Relaxed structures from a DFT study of interstitial Au in SiC (P63mc)

They can include metastable forms and reference structures, such as a clean host or a free molecule. Learned potentials proposed many of the starting structures, and made any amorphous part.

A periodic cell (AuC92Si92, charge -1), relaxed in r2SCAN:
185
Lattice="1.5389 7.9964 10.0772 10.7724 7.9964 0 -9.2335 10.6619 0" pbc="T T T"
Si -0.001 5.339 0.01
Si 7.699 8 0.023
Si -6.148 10.658 0.013
Si 6.108 10.671 0.002
Si -0.022 15.941 0.002
Si -1.712 2.777 0.071
Si 1.549 18.449 0.076
Au 1.831 2.84 0.271
C 0.002 5.327 1.898
C 3.091 5.335 1.892
C -4.613 7.999 1.885
C -1.542 7.997 1.877
C 1.543 7.989 1.881
C 4.626 8.004 1.881
C 7.701 7.995 1.9
C -6.156 10.663 1.904
C -3.084 10.666 1.882
C -0.003 10.659 1.879
C 3.074 10.66 1.879
C 6.147 10.664 1.887
C 9.211 10.671 1.914
C -4.606 13.333 1.896
C -1.533 13.32 1.886
C 1.543 13.325 1.877
C 4.621 13.328 1.882
C 7.696 13.332 1.887
C -3.074 15.99 1.886
C -0.007 15.979 1.889
C 3.08 15.989 1.885
C 1.536 18.63 1.919
C -7.715 13.313 2.289
Si -1.538 4.456 2.539
Si -3.078 7.112 2.518
Si -0.004 7.104 2.509
Si 3.09 7.101 2.51
Si 6.155 7.101 2.515
Si -4.618 9.775 2.521
Si -1.548 9.771 2.502
Si 1.537 9.768 2.507
Si 4.612 9.773 2.515
Si 7.679 9.772 2.533
Si -3.078 12.444 2.52
Si 0.003 12.438 2.509
Si 3.08 12.438 2.507
Si 6.157 12.442 2.517
Si -4.616 15.103 2.526
Si -1.543 15.093 2.521
Si 1.54 15.101 2.512
Si 4.622 15.106 2.513
Si -0.008 17.748 2.54
Si 3.093 17.762 2.541
Si 1.546 4.45 2.576
Si 10.757 9.762 2.573
Si -6.144 12.438 2.578
C -0.016 7.104 4.393
C 3.089 7.11 4.398
C -4.615 9.77 4.413
C -1.553 9.766 4.385
C 1.536 9.77 4.395
C 4.622 9.771 4.397
C 7.693 9.765 4.411
C -3.068 12.436 4.416
C 0.005 12.444 4.394
C 3.079 12.448 4.391
C 6.158 12.44 4.406
C 9.234 12.436 4.427
C -4.617 15.1 4.426
C -1.539 15.099 4.414
C 1.543 15.113 4.4
C 4.621 15.115 4.399
C 7.696 15.103 4.412
C -3.07 17.763 4.403
C -0.004 17.758 4.424
C 3.08 17.772 4.429
C 1.541 4.484 4.471
C -6.117 12.418 4.471
C 1.5 20.409 4.464
Si -1.538 7.999 5.035
Si 1.531 7.976 4.992
Si 4.628 7.992 5.017
Si -3.079 10.66 5.031
Si -0.021 10.66 4.99
Si 3.087 10.669 5.011
Si 6.161 10.658 5.025
Si -1.532 13.323 5.034
Si 1.542 13.338 5.014
Si 4.618 13.34 5.019
Si 7.694 13.328 5.043
Si -3.078 15.99 5.036
Si 0 15.984 5.039
Si 3.082 15.994 5.039
Si 6.161 15.995 5.037
Si -1.541 18.653 5.041
Si 3.08 21.323 5.021
Si -0.003 5.339 5.055
Si 9.223 10.655 5.059
Si -4.603 13.322 5.058
Si -6.15 16.004 5.055
Si 1.531 18.648 5.062
Si 4.626 18.652 5.061
C 1.528 7.927 6.846
C -0.061 10.683 6.842
C -3.091 10.663 6.919
C 3.124 10.688 6.881
C 6.184 10.654 6.89
C -4.603 13.326 6.942
C -1.538 13.337 6.925
C 7.698 13.333 6.931
C 10.757 13.316 6.938
C 1.54 13.35 6.889
C 4.625 13.358 6.885
C -6.139 15.986 6.942
C -3.073 15.993 6.923
C 0.001 15.993 6.925
C 3.084 15.992 6.926
C 6.168 16.001 6.923
C 9.257 16.005 6.925
C -4.597 18.645 6.891
C 1.537 18.645 6.942
C 4.611 18.648 6.941
C -1.538 18.656 6.926
C -0.003 21.32 6.937
C 3.08 21.319 6.925
Si 1.488 11.552 7.45
Si 3.054 8.838 7.452
Si 0.075 8.927 7.513
Si -1.561 11.559 7.531
Si 4.666 11.58 7.506
Si 3.084 14.208 7.543
Si -7.699 16.852 7.538
Si 7.714 16.885 7.549
Si -3.083 19.555 7.544
Si 7.702 11.552 7.566
Si -3.073 14.223 7.56
Si 0.006 14.217 7.555
Si 6.16 14.227 7.558
Si 9.238 14.23 7.559
Si -4.608 16.884 7.562
Si -1.538 16.882 7.555
Si 1.543 16.871 7.561
Si 4.625 16.875 7.561
Si -0.002 19.543 7.56
Si 3.074 19.545 7.557
Si 6.147 19.542 7.557
Si 1.539 22.199 7.556
Si 4.623 22.203 7.555
Si 1.742 9.887 9.078
C 1.251 11.662 9.338
C 4.911 11.72 9.295
C -6.202 19.24 9.343
C -1.644 11.583 9.438
C 3.082 14.204 9.442
C -1.542 16.887 9.448
C 7.724 16.904 9.449
C 3.067 19.539 9.449
C 6.126 19.544 9.45
C -3.085 19.556 9.443
C 1.547 22.18 9.449
C 4.626 22.193 9.448
C 3.05 24.768 9.444
C -3.083 14.225 9.452
C -0.005 14.233 9.452
C 9.252 14.231 9.457
C 6.19 14.274 9.451
C -4.605 16.871 9.458
C 1.542 16.872 9.451
C 4.623 16.88 9.453
C 10.826 16.912 9.466
C -0.003 19.535 9.451
C -1.472 22.216 9.457
Si 4.66 13.348 10.059
Si 7.701 13.335 10.073
Si -1.552 13.356 10.075
Si -3.075 15.995 10.075
Si -0.006 16 10.071
Si 3.082 15.979 10.071
Si 6.178 16.015 10.073
Si 1.533 18.647 10.072
Si -1.55 18.662 10.07
Si 4.599 18.655 10.073
Si 0.02 21.308 10.076
Si 3.086 21.313 10.071
Si 6.158 21.318 10.074
Si -3.04 21.351 10.062
Si 4.634 23.958 10.074

A periodic cell (AuC92Si92, atomic moments summing to 0.5 μB), relaxed in r2SCAN:
185
Lattice="1.5389 7.9964 10.0772 10.7724 7.9964 0 -9.2335 10.6619 0" pbc="T T T"
Si 1.533 2.663 0.007
Si -3.075 5.325 0.004
Si 0.001 5.325 0.003
Si 3.08 5.329 0.002
Si -4.609 7.993 0.006
Si -1.541 7.991 0.003
Si 1.536 7.991 0.003
Si 7.695 7.998 -0.001
Si -3.078 10.662 0.001
Si -1.541 13.325 0.005
Si 4.633 13.323 0.021
Si -0.002 15.989 0.004
Si 3.086 15.995 0.011
C 9.176 10.683 1.829
C -4.579 13.347 1.849
C 1.525 18.61 1.845
C 1.525 2.653 1.905
C 0 5.327 1.891
C 3.084 5.332 1.889
C -4.614 7.982 1.89
C -1.54 7.991 1.888
C 1.537 7.994 1.89
C 4.617 7.999 1.883
C 7.69 7.997 1.889
C -6.149 10.637 1.871
C -3.078 10.658 1.89
C -0.004 10.658 1.884
C 3.067 10.659 1.884
C 6.138 10.661 1.881
C -1.536 13.316 1.887
C 1.541 13.316 1.886
C 4.622 13.317 1.9
C 7.692 13.321 1.89
C -3.069 15.996 1.883
C -0.006 15.972 1.885
C 3.078 15.974 1.889
Si 10.635 9.723 2.442
Si -1.542 4.437 2.513
Si 1.542 4.444 2.518
Si -3.075 7.096 2.519
Si -0.003 7.106 2.522
Si 3.082 7.117 2.516
Si 6.152 7.109 2.517
Si -4.607 9.752 2.512
Si -1.54 9.768 2.518
Si 1.531 9.772 2.519
Si 4.605 9.778 2.516
Si 7.667 9.776 2.522
Si -6.074 12.424 2.454
Si -3.067 12.436 2.526
Si 0.003 12.432 2.519
Si 3.078 12.432 2.52
Si 6.156 12.431 2.525
Si -4.604 15.113 2.511
Si -1.542 15.087 2.519
Si 1.535 15.089 2.518
Si 4.619 15.092 2.524
Si -0.02 17.741 2.513
Si 3.071 17.741 2.495
C 0.988 20.159 4.235
C -5.796 12.306 4.318
C 1.56 4.648 4.396
C -0.012 7.13 4.414
C 3.095 7.178 4.407
C -4.557 9.691 4.405
C -1.534 9.771 4.411
C 1.526 9.779 4.412
C 4.588 9.793 4.41
C 7.589 9.778 4.418
C -3.037 12.432 4.421
C 0.014 12.429 4.413
C 3.081 12.432 4.415
C 6.152 12.441 4.418
C 9.237 12.43 4.41
C -4.589 15.139 4.402
C -1.561 15.056 4.413
C 1.531 15.075 4.415
C 4.618 15.088 4.418
C 7.707 15.08 4.412
C -0.117 17.625 4.404
C 3.059 17.701 4.394
C -3.1 17.772 4.411
Au 2.96 20.111 4.47
Si -0.023 5.365 5.045
Si -1.544 8.002 5.037
Si 1.533 8.012 5.038
Si 4.621 8.031 5.038
Si -3.061 10.655 5.035
Si -0.003 10.66 5.038
Si 3.06 10.662 5.039
Si 6.105 10.671 5.044
Si 9.126 10.657 5.04
Si -1.524 13.301 5.041
Si 1.545 13.308 5.041
Si 4.616 13.319 5.042
Si 7.698 13.316 5.038
Si -0.037 15.908 5.046
Si 6.174 15.943 5.043
Si -3.063 16 5.038
Si 3.069 15.953 5.044
Si -6.086 16.102 5.039
Si -1.579 18.653 5.032
Si -4.543 13.374 5.078
Si 1.328 18.507 5.058
Si 4.735 18.551 5.058
Si -7.142 13.929 5.42
C 1.538 8.001 6.926
C -3.079 10.654 6.922
C -0.002 10.661 6.926
C 3.074 10.663 6.928
C 6.147 10.67 6.933
C -1.525 13.323 6.93
C 1.545 13.322 6.93
C 4.616 13.324 6.931
C 7.697 13.327 6.926
C 10.769 13.339 6.93
C -6.135 16.031 6.945
C -3.067 15.995 6.93
C -0.003 15.973 6.935
C 3.076 15.986 6.931
C 6.156 15.982 6.93
C 9.229 15.995 6.923
C 1.513 18.639 6.93
C 4.632 18.65 6.93
C -4.611 18.671 6.927
C -1.542 18.66 6.924
C 0 21.324 6.926
C -4.576 13.333 6.967
C 3.101 21.391 7.097
Si -1.544 11.548 7.55
Si 3.075 19.548 7.543
Si -0.004 8.885 7.551
Si 3.078 8.889 7.558
Si 1.538 11.548 7.559
Si 4.611 11.55 7.565
Si 7.694 11.554 7.555
Si -3.048 14.219 7.577
Si 0.007 14.203 7.569
Si 3.079 14.209 7.564
Si 6.156 14.209 7.561
Si 9.23 14.223 7.561
Si -7.692 16.89 7.561
Si -4.595 16.901 7.567
Si -1.533 16.882 7.56
Si 1.532 16.864 7.569
Si 4.617 16.868 7.566
Si 7.693 16.877 7.558
Si -0.01 19.549 7.563
Si 6.171 19.548 7.568
Si -3.076 19.555 7.556
Si 1.518 22.235 7.586
Si 4.688 22.251 7.639
C -1.554 11.553 9.434
C 10.769 16.879 9.441
C -3.075 19.548 9.448
C 3.075 19.542 9.442
C -1.531 22.219 9.442
C 3.08 24.862 9.445
C 3.078 8.881 9.451
C 1.534 11.547 9.451
C 4.614 11.548 9.457
C -3.066 14.217 9.466
C 0.003 14.209 9.46
C 3.079 14.211 9.458
C 6.158 14.213 9.454
C 9.236 14.219 9.453
C -4.606 16.879 9.456
C -1.536 16.882 9.455
C 1.537 16.874 9.458
C 4.614 16.876 9.456
C 7.693 16.88 9.452
C -0.002 19.547 9.455
C 6.152 19.547 9.457
C 1.528 22.215 9.47
C 4.646 22.221 9.504
Si -0.021 10.667 10.045
Si 1.536 7.979 10.054
Si 7.7 13.33 10.074
Si 6.156 15.991 10.075
Si -4.613 18.653 10.067
Si 1.537 18.655 10.074
Si 4.612 18.656 10.074
Si 7.688 18.657 10.074
Si -3.064 21.331 10.055
Si 3.08 21.323 10.075

A periodic cell (AuC92Si92, charge +2, atomic moments summing to 0.6 μB), relaxed in r2SCAN:
185
Lattice="1.5389 7.9964 10.0772 10.7724 7.9964 0 -9.2335 10.6619 0" pbc="T T T"
Si -1.549 2.648 0.002
Si 6.196 5.329 0.003
Si -4.627 7.995 0.007
Si 7.707 7.998 0.007
Si -6.156 10.653 0.011
Si -3.088 10.669 0.004
Si -0.013 10.675 0.009
Si 3.088 10.675 0.009
Si 6.163 10.673 0.003
Si -4.604 13.313 0.005
Si -1.538 13.325 0.011
Si 1.536 13.322 0.013
Si 4.606 13.328 0.011
Si 0.009 15.986 0.014
Si 3.078 15.987 0.013
Si 1.541 18.644 0.01
Si 1.534 6.067 1.347
C -0.179 5.525 1.732
C 3.262 5.526 1.725
C -7.696 13.017 1.788
C 1.539 7.903 1.866
C -4.63 7.983 1.893
C 7.717 8.005 1.892
C -1.614 8.066 1.881
C 4.693 8.063 1.882
C -6.142 10.617 1.895
C -0.004 10.64 1.896
C 3.082 10.639 1.897
C -3.1 10.682 1.891
C 6.179 10.685 1.891
C 9.255 10.668 1.887
C -4.635 13.338 1.889
C -1.544 13.315 1.897
C 1.536 13.314 1.901
C 4.611 13.316 1.899
C 7.693 13.333 1.886
C -3.066 15.995 1.891
C -0.002 15.975 1.899
C 3.073 15.977 1.9
C 1.525 18.61 1.895
Si -1.538 4.443 2.516
Si -3.113 7.108 2.526
Si 6.201 7.113 2.527
Si 10.763 9.719 2.538
Si -4.618 9.756 2.526
Si -1.578 9.816 2.533
Si 1.538 9.792 2.536
Si 4.657 9.813 2.532
Si 7.711 9.783 2.526
Si -6.145 12.388 2.539
Si -3.094 12.449 2.525
Si -0.001 12.436 2.53
Si 3.072 12.435 2.53
Si 6.159 12.45 2.526
Si -4.608 15.107 2.523
Si -1.534 15.093 2.525
Si 1.537 15.094 2.528
Si 4.605 15.094 2.527
Si 0.001 17.747 2.527
Si 3.077 17.75 2.531
Si -0.184 7.198 2.591
Si 3.26 7.2 2.593
Au 1.611 4.221 2.727
C -0.019 7.102 4.43
C 3.095 7.102 4.431
C -4.619 9.767 4.417
C -1.55 9.775 4.421
C 1.537 9.754 4.409
C 4.628 9.774 4.421
C 7.704 9.776 4.417
C -6.163 12.419 4.433
C -3.092 12.438 4.413
C -0.003 12.431 4.423
C 3.076 12.43 4.424
C 6.159 12.44 4.421
C 9.247 12.442 4.402
C -4.626 15.111 4.411
C -1.543 15.098 4.415
C 1.536 15.096 4.425
C 4.614 15.098 4.424
C 7.691 15.102 4.416
C -3.068 17.77 4.417
C -0.001 17.764 4.418
C 3.077 17.757 4.431
C 1.544 20.417 4.432
C 1.535 4.412 4.769
Si 1.537 7.985 5.044
Si -3.091 10.666 5.044
Si -0.011 10.656 5.039
Si 3.085 10.653 5.037
Si 6.17 10.663 5.042
Si 9.247 10.657 5.041
Si -4.632 13.323 5.041
Si -1.555 13.321 5.03
Si 1.535 13.323 5.037
Si 4.617 13.324 5.037
Si 7.705 13.324 5.031
Si -3.077 15.991 5.041
Si -0.007 15.993 5.03
Si 3.074 15.983 5.042
Si 6.153 15.995 5.033
Si 1.538 18.646 5.05
Si -1.529 18.661 5.043
Si -0.017 5.317 5.104
Si -1.563 8.004 5.063
Si 4.645 8.001 5.061
Si -6.139 15.979 5.107
Si 4.615 18.647 5.05
Si 3.076 21.283 5.125
C 1.536 7.984 6.921
C -3.081 10.666 6.93
C -0.003 10.653 6.922
C 3.077 10.651 6.924
C 6.164 10.66 6.926
C -4.626 13.327 6.93
C -1.557 13.32 6.91
C 1.53 13.325 6.945
C 4.622 13.326 6.945
C 7.712 13.322 6.913
C -3.08 15.992 6.929
C -0.01 16 6.914
C 6.164 16 6.916
C 9.231 15.994 6.939
C 1.538 18.649 6.94
C 4.616 18.649 6.941
C -4.607 18.655 6.935
C -1.538 18.662 6.93
C 0.005 21.324 6.932
C 10.756 13.334 6.981
C -6.136 16 6.982
C 3.076 15.982 6.956
C 3.077 21.279 7.001
Si 3.08 8.865 7.548
Si 1.532 11.531 7.538
Si 4.625 11.531 7.538
Si -0.042 14.23 7.51
Si 3.076 14.204 7.523
Si 6.195 14.228 7.51
Si 1.52 16.883 7.544
Si 4.632 16.883 7.545
Si 0.002 8.878 7.561
Si 7.703 11.549 7.558
Si -1.543 11.551 7.552
Si -3.091 14.215 7.555
Si 9.232 14.22 7.582
Si -7.693 16.874 7.581
Si -4.606 16.881 7.585
Si -1.549 16.887 7.554
Si 7.7 16.892 7.559
Si -3.073 19.547 7.563
Si 0 19.547 7.562
Si 3.077 19.523 7.594
Si 6.153 19.549 7.562
Si 1.541 22.202 7.585
Si 4.612 22.202 7.584
C 3.077 8.862 9.429
C 1.527 11.539 9.437
C 4.629 11.54 9.437
C -1.535 11.555 9.45
C -0.082 14.254 9.382
C 6.238 14.254 9.382
C -1.556 16.893 9.45
C 1.514 16.889 9.448
C 4.642 16.888 9.449
C -3.099 14.217 9.452
C 3.077 14.209 9.531
C 9.248 14.222 9.469
C -4.615 16.879 9.469
C 7.711 16.897 9.452
C 10.78 16.876 9.453
C -3.083 19.547 9.456
C -0.005 19.547 9.459
C 3.077 19.527 9.483
C 6.158 19.549 9.46
C -1.536 22.214 9.457
C 1.536 22.206 9.474
C 4.612 22.206 9.474
C 3.081 24.871 9.467
Si 1.352 13.299 9.94
Si 4.801 13.3 9.936
Si 3.077 16.101 9.989
Si 3.078 10.638 10.051
Si -1.58 13.329 10.072
Si -0.038 16.012 10.066
Si 6.194 16.011 10.067

A periodic cell (AuC92Si92, charge +1), relaxed in r2SCAN:
185
Lattice="1.5389 7.9964 10.0772 10.7724 7.9964 0 -9.2335 10.6619 0" pbc="T T T"
Si 1.568 2.683 0
Si -3.088 5.343 0.008
Si 3.084 5.337 0.008
Si 6.14 5.292 0.002
Si 0.021 5.361 0.002
Si -4.621 7.985 0.016
Si -1.539 7.988 0.017
Si 1.541 8.003 0.009
Si 4.599 7.99 0.004
Si -3.08 10.646 0.016
Si -6.144 10.652 0.008
Si -0.006 10.652 0.015
Si 3.069 10.661 0.003
Si -4.61 13.316 0.011
Si -1.535 13.309 0.01
Si 1.545 13.307 0.011
Si 4.606 13.322 0.003
Si 0.001 15.951 -0.001
Si 3.083 15.978 0.002
Si 9.037 8.995 1.417
C 7.768 7.71 1.74
C 9.517 10.736 1.741
C 5.875 10.82 1.752
C 1.643 2.688 1.889
C 0.012 5.333 1.893
C 3.097 5.344 1.895
C -4.626 7.988 1.901
C -1.54 7.984 1.903
C 1.542 7.994 1.898
C 4.629 8.002 1.889
C -3.093 10.647 1.903
C -0.025 10.647 1.901
C -6.178 10.662 1.897
C 3.018 10.65 1.891
C -4.586 13.32 1.898
C -1.535 13.302 1.897
C 1.542 13.295 1.896
C 7.687 13.311 1.891
C 4.575 13.377 1.89
C 0.025 15.888 1.888
C -3.073 15.978 1.892
C 3.048 16.015 1.89
C 1.442 18.71 1.873
Si -1.538 4.441 2.523
Si 1.57 4.469 2.527
Si -3.08 7.094 2.528
Si 0.006 7.107 2.528
Si 3.089 7.118 2.529
Si 6.156 7.101 2.527
Si -4.625 9.758 2.53
Si -1.553 9.759 2.531
Si 1.513 9.769 2.528
Si 4.577 9.799 2.51
Si -6.099 12.44 2.535
Si -3.067 12.421 2.529
Si 0 12.417 2.53
Si 3.075 12.421 2.522
Si 6.102 12.454 2.511
Si 1.555 15.048 2.53
Si -4.607 15.099 2.526
Si -1.55 15.061 2.53
Si 4.597 15.119 2.527
Si 3.077 17.765 2.538
Si 10.941 9.885 2.594
Si -0.016 17.563 2.595
Au 7.437 9.918 2.733
C 1.552 4.44 4.417
C 0.001 7.099 4.425
C 3.081 7.11 4.427
C -4.625 9.765 4.419
C -1.545 9.763 4.428
C 1.531 9.767 4.427
C 4.612 9.776 4.418
C -6.144 12.436 4.422
C -3.075 12.43 4.421
C -0.001 12.428 4.427
C 3.075 12.431 4.418
C 6.136 12.431 4.416
C 9.237 12.416 4.411
C -4.611 15.105 4.418
C -1.539 15.092 4.422
C 1.537 15.093 4.419
C 4.604 15.105 4.419
C 7.692 15.093 4.423
C -0.007 17.743 4.437
C -3.062 17.769 4.417
C 3.059 17.773 4.41
C 1.556 20.445 4.436
C 7.715 9.755 4.765
Si 0.004 5.316 5.03
Si -1.542 7.985 5.039
Si 1.536 7.995 5.043
Si 4.626 8.007 5.036
Si -3.084 10.655 5.041
Si -0.004 10.651 5.043
Si 3.083 10.655 5.035
Si -4.607 13.33 5.042
Si -1.539 13.317 5.045
Si 1.542 13.318 5.037
Si 4.611 13.32 5.043
Si 7.678 13.302 5.023
Si -6.146 15.995 5.043
Si -3.073 15.991 5.047
Si 3.07 15.986 5.045
Si 6.148 15.982 5.038
Si 4.613 18.655 5.039
Si 6.154 10.655 5.096
Si 9.237 10.659 5.11
Si -0.002 15.963 5.069
Si -1.542 18.647 5.115
Si 1.53 18.656 5.051
Si 3.103 21.331 5.064
C -3.088 10.658 6.927
C 3.086 10.659 6.924
C -4.616 13.331 6.92
C -1.541 13.326 6.93
C 1.541 13.334 6.918
C 4.61 13.328 6.934
C 7.684 13.306 6.909
C 10.783 13.309 6.917
C -6.153 15.991 6.932
C -3.078 15.987 6.937
C -0.002 15.98 6.948
C 3.072 15.996 6.929
C 6.148 15.984 6.924
C 9.231 15.978 6.947
C 4.604 18.65 6.916
C -4.613 18.655 6.932
C 1.531 18.654 6.931
C 3.088 21.319 6.94
C 1.533 7.997 6.958
C 0 10.659 6.951
C 6.129 10.668 6.986
C -1.54 18.617 6.994
C 0.03 21.329 6.988
Si -0.012 8.884 7.538
Si 3.091 8.89 7.548
Si -1.555 11.557 7.548
Si 1.568 11.567 7.52
Si 9.228 14.166 7.513
Si -7.695 16.865 7.546
Si 7.674 16.877 7.544
Si 6.133 19.553 7.54
Si 7.693 11.536 7.572
Si 4.614 11.558 7.581
Si -3.082 14.212 7.563
Si 0.001 14.206 7.566
Si 3.08 14.221 7.559
Si 6.155 14.206 7.553
Si -4.613 16.878 7.562
Si -1.542 16.859 7.597
Si 1.535 16.877 7.57
Si 4.612 16.879 7.558
Si -3.077 19.542 7.58
Si -0.004 19.538 7.584
Si 3.073 19.539 7.564
Si 1.554 22.202 7.585
Si 4.622 22.209 7.564
C -1.547 11.564 9.441
C 1.608 11.597 9.389
C 9.228 14.123 9.385
C 7.676 16.871 9.438
C 6.124 19.557 9.404
C 3.072 24.858 9.45
C 3.091 8.894 9.454
C 4.627 11.557 9.472
C -3.086 14.212 9.457
C 0.003 14.209 9.461
C 3.09 14.229 9.455
C 6.162 14.209 9.452
C -4.621 16.877 9.461
C -1.542 16.86 9.483
C 1.535 16.875 9.463
C 4.614 16.881 9.453
C -3.08 19.536 9.474
C -0.003 19.532 9.474
C 3.067 19.536 9.454
C -1.537 22.19 9.465
C 1.553 22.192 9.47
C 4.611 22.21 9.455
C 10.757 16.886 9.553
Si 0.062 10.83 9.957
Si 9.117 15.846 9.955
Si -7.623 18.614 10.011
Si 7.655 18.675 10.055

A periodic cell (AuC92Si92, atomic moments summing to 0.4 μB), relaxed in r2SCAN:
185
Lattice="1.5389 7.9964 10.0772 10.7724 7.9964 0 -9.2335 10.6619 0" pbc="T T T"
Si 0.002 5.345 0.007
Si 6.166 5.341 0.001
Si -3.095 5.362 0.003
Si -4.614 7.997 0.003
Si -1.545 8.003 -0.001
Si 4.639 8.02 0.004
Si 7.702 8.002 0.019
Si -0.005 10.649 0
Si -6.141 10.658 0.011
Si 3.057 10.657 0.001
Si 6.101 10.671 0.009
Si -1.516 13.309 0.004
Si 1.547 13.314 0.001
Si 4.617 13.319 0.003
Si -0.023 15.935 0.008
Si 3.096 15.957 0.003
Si -1.728 2.781 0.068
Si 1.545 18.435 0.072
Au 1.898 2.872 0.315
C 0.001 5.322 1.896
C 3.091 5.336 1.898
C -4.617 7.998 1.889
C -1.543 7.994 1.884
C 1.541 7.988 1.886
C 4.626 8.005 1.889
C 7.708 8 1.892
C -6.161 10.666 1.9
C -3.086 10.664 1.886
C -0.004 10.657 1.886
C 3.071 10.657 1.886
C 6.143 10.662 1.893
C 9.21 10.671 1.91
C -4.604 13.332 1.902
C -1.533 13.318 1.891
C 1.542 13.322 1.887
C 4.617 13.325 1.888
C 7.692 13.331 1.89
C -3.071 15.991 1.889
C -0.006 15.978 1.892
C 3.08 15.988 1.888
C 1.536 18.63 1.914
C -7.723 13.31 2.296
Si -1.542 4.456 2.54
Si -3.081 7.111 2.521
Si -0.005 7.103 2.51
Si 3.088 7.103 2.517
Si 6.158 7.102 2.514
Si -4.62 9.774 2.521
Si -1.549 9.77 2.506
Si 1.534 9.767 2.511
Si 4.608 9.774 2.523
Si 7.677 9.773 2.535
Si -3.076 12.441 2.525
Si 0.001 12.435 2.515
Si 3.078 12.433 2.516
Si 6.154 12.441 2.521
Si -4.613 15.104 2.531
Si -1.542 15.091 2.525
Si 1.54 15.098 2.516
Si 4.62 15.103 2.517
Si -0.006 17.746 2.54
Si 3.091 17.76 2.542
Si 1.543 4.455 2.588
Si 10.748 9.757 2.58
Si -6.141 12.434 2.591
C -0.017 7.102 4.399
C 3.085 7.109 4.408
C -4.619 9.769 4.415
C -1.555 9.765 4.393
C 1.532 9.767 4.403
C 4.614 9.772 4.411
C 7.69 9.764 4.413
C -3.071 12.434 4.421
C 0.002 12.439 4.403
C 3.076 12.44 4.406
C 6.155 12.438 4.41
C 9.232 12.434 4.427
C -4.617 15.1 4.43
C -1.539 15.096 4.418
C 1.541 15.112 4.404
C 4.617 15.112 4.404
C 7.691 15.101 4.415
C -3.068 17.763 4.402
C -0.004 17.758 4.424
C 3.078 17.772 4.429
C 1.539 4.481 4.478
C -6.121 12.418 4.479
C 1.497 20.408 4.467
Si -1.545 7.995 5.029
Si 1.528 7.979 4.997
Si 4.63 7.989 5.014
Si -3.085 10.659 5.033
Si -0.021 10.656 4.995
Si 3.074 10.661 5.026
Si 6.159 10.658 5.027
Si -1.536 13.322 5.037
Si 1.539 13.339 5.012
Si 4.616 13.338 5.022
Si 7.691 13.325 5.045
Si -3.076 15.988 5.038
Si -0.002 15.984 5.042
Si 3.08 15.994 5.041
Si 6.155 15.994 5.039
Si -1.54 18.652 5.043
Si 3.077 21.321 5.031
Si -0.007 5.335 5.058
Si 9.22 10.654 5.061
Si -4.604 13.322 5.063
Si -6.149 16.001 5.059
Si 1.53 18.646 5.065
Si 4.623 18.65 5.065
C 1.521 7.95 6.867
C -3.092 10.661 6.922
C -0.047 10.666 6.863
C 3.089 10.668 6.925
C 6.176 10.653 6.894
C -4.606 13.326 6.946
C -1.538 13.331 6.928
C 7.694 13.33 6.934
C 10.757 13.318 6.94
C 1.537 13.361 6.889
C 4.619 13.35 6.89
C -6.143 15.989 6.946
C -3.072 15.99 6.926
C -0.001 15.994 6.928
C 3.081 15.992 6.929
C 6.161 15.998 6.926
C 9.238 15.995 6.927
C -4.586 18.637 6.89
C 1.536 18.644 6.945
C 4.61 18.647 6.945
C -1.537 18.655 6.928
C -0.005 21.319 6.94
C 3.078 21.318 6.931
Si 3.082 8.805 7.446
Si 1.473 11.592 7.444
Si 0.024 8.897 7.492
Si -1.566 11.557 7.539
Si 4.662 11.576 7.516
Si 3.087 14.213 7.547
Si -7.702 16.851 7.546
Si -3.075 19.554 7.547
Si 7.701 11.549 7.568
Si -3.075 14.22 7.564
Si -0.002 14.224 7.559
Si 6.157 14.224 7.561
Si 9.233 14.218 7.562
Si -4.605 16.875 7.566
Si -1.539 16.881 7.559
Si 1.542 16.872 7.566
Si 4.62 16.875 7.566
Si 7.699 16.886 7.553
Si -0.001 19.541 7.564
Si 3.072 19.542 7.562
Si 6.144 19.542 7.561
Si 1.537 22.197 7.561
Si 4.62 22.202 7.56
Si 1.804 9.925 9.191
C 1.237 11.659 9.323
C 4.927 11.729 9.298
C -6.21 19.23 9.325
C -1.653 11.583 9.442
C 3.085 14.204 9.445
C 10.869 16.936 9.447
C -3.082 19.559 9.445
C 3.048 24.761 9.447
C -3.086 14.224 9.455
C -0.005 14.23 9.457
C 9.257 14.235 9.458
C 6.196 14.278 9.455
C -4.607 16.872 9.461
C -1.543 16.885 9.453
C 1.541 16.871 9.457
C 4.623 16.879 9.458
C 7.727 16.905 9.452
C -0.003 19.533 9.456
C 3.066 19.538 9.455
C 6.122 19.542 9.454
C -1.464 22.219 9.459
C 1.548 22.178 9.454
C 4.625 22.192 9.453
Si 4.669 13.362 10.064
Si 3.082 15.981 10.076
Si -1.547 18.66 10.075
Si -3.021 21.351 10.066
